Relaxed structures: Co7Ge

One point defect at a time was put into Co7Ge: Co vacancy (site 2 of 5); Ge vacancy. The perfect cell has 32 atoms. Its lattice was held, and the atoms relaxed.

A neutral Co vacancy (site 2 of 5) in Co7Ge (Pmm2), 32-atom cell, spin-polarized, relaxed in r2SCAN:
{"group": "Imm2", "cell": {"a": 8.143, "b": 9.953, "c": 8.7}, "sites": [["Co", "2a", 0, 0, 0.9953], ["Co", "2b", 0, 0.5, 0.4955], ["Co", "2b", 0, 0.5, 0.9958], ["Co", "4d", 0, 0.1258, 0.242], ["Co", "4d", 0, 0.1265, 0.7448], ["Co", "4d", 0, 0.2452, 0.5018], ["Co", "4d", 0, 0.2501, 0.0021], ["Co", "4d", 0, 0.3734, 0.2482], ["Co", "4d", 0, 0.3768, 0.7478], ["Co", "8e", 0.2484, 0.3733, 0.5837], ["Co", "8e", 0.2484, 0.3737, 0.0861], ["Co", "8e", 0.2499, 0.2467, 0.3358], ["Ge", "4c", 0.237, 0, 0.3417], ["Ge", "4c", 0.2489, 0, 0.8346]]}

A neutral Co vacancy (site 2 of 5) in Co7Ge (Pmm2), 32-atom cell, spin-polarized, relaxed in PBEsol:
{"group": "Imm2", "cell": {"a": 8.026, "b": 9.918, "c": 8.56}, "sites": [["Co", "2a", 0, 0, 0.0005], ["Co", "2b", 0, 0.5, 0.4994], ["Co", "2b", 0, 0.5, 0.9982], ["Co", "4d", 0, 0.1264, 0.746], ["Co", "4d", 0, 0.1273, 0.2463], ["Co", "4d", 0, 0.2486, 0.5009], ["Co", "4d", 0, 0.2489, 0.9991], ["Co", "4d", 0, 0.3734, 0.248], ["Co", "4d", 0, 0.3771, 0.7491], ["Co", "8e", 0.2491, 0.3735, 0.5834], ["Co", "8e", 0.2497, 0.2482, 0.3353], ["Co", "8e", 0.2498, 0.3738, 0.0842], ["Ge", "4c", 0.2359, 0, 0.34], ["Ge", "4c", 0.2489, 0, 0.8332]]}

A neutral Ge vacancy in Co7Ge (Pmm2), 32-atom cell, spin-polarized, relaxed in r2SCAN:
{"group": "Imm2", "cell": {"a": 8.143, "b": 9.953, "c": 8.7}, "sites": [["Co", "4c", 0.2385, 0.5, 0.7417], ["Co", "4c", 0.2498, 0, 0.7502], ["Co", "4d", 0, 0.1261, 0.3346], ["Co", "4d", 0, 0.1281, 0.8345], ["Co", "4d", 0, 0.249, 0.0849], ["Co", "4d", 0, 0.2595, 0.5844], ["Co", "4d", 0, 0.3748, 0.8289], ["Co", "4d", 0, 0.3759, 0.3408], ["Co", "8e", 0.2434, 0.3762, 0.4999], ["Co", "8e", 0.2474, 0.2492, 0.2513], ["Co", "8e", 0.2497, 0.1263, 0.4981], ["Ge", "2a", 0, 0, 0.0847], ["Ge", "2a", 0, 0, 0.5858], ["Ge", "2b", 0, 0.5, 0.0848]]}

A neutral Ge vacancy in Co7Ge (Pmm2), 32-atom cell, spin-polarized, relaxed in PBEsol:
{"group": "Imm2", "cell": {"a": 8.026, "b": 9.918, "c": 8.56}, "sites": [["Co", "4c", 0.2427, 0.5, 0.7454], ["Co", "4c", 0.2491, 0.5, 0.2525], ["Co", "4d", 0, 0.1266, 0.3323], ["Co", "4d", 0, 0.1277, 0.835], ["Co", "4d", 0, 0.2499, 0.084], ["Co", "4d", 0, 0.2553, 0.5839], ["Co", "4d", 0, 0.375, 0.339], ["Co", "4d", 0, 0.3758, 0.8278], ["Co", "8e", 0.2428, 0.3773, 0.5024], ["Co", "8e", 0.2495, 0.1267, 0.4986], ["Co", "8e", 0.2497, 0.2497, 0.7498], ["Ge", "2a", 0, 0, 0.0829], ["Ge", "2a", 0, 0, 0.5839], ["Ge", "2b", 0, 0.5, 0.0828]]}
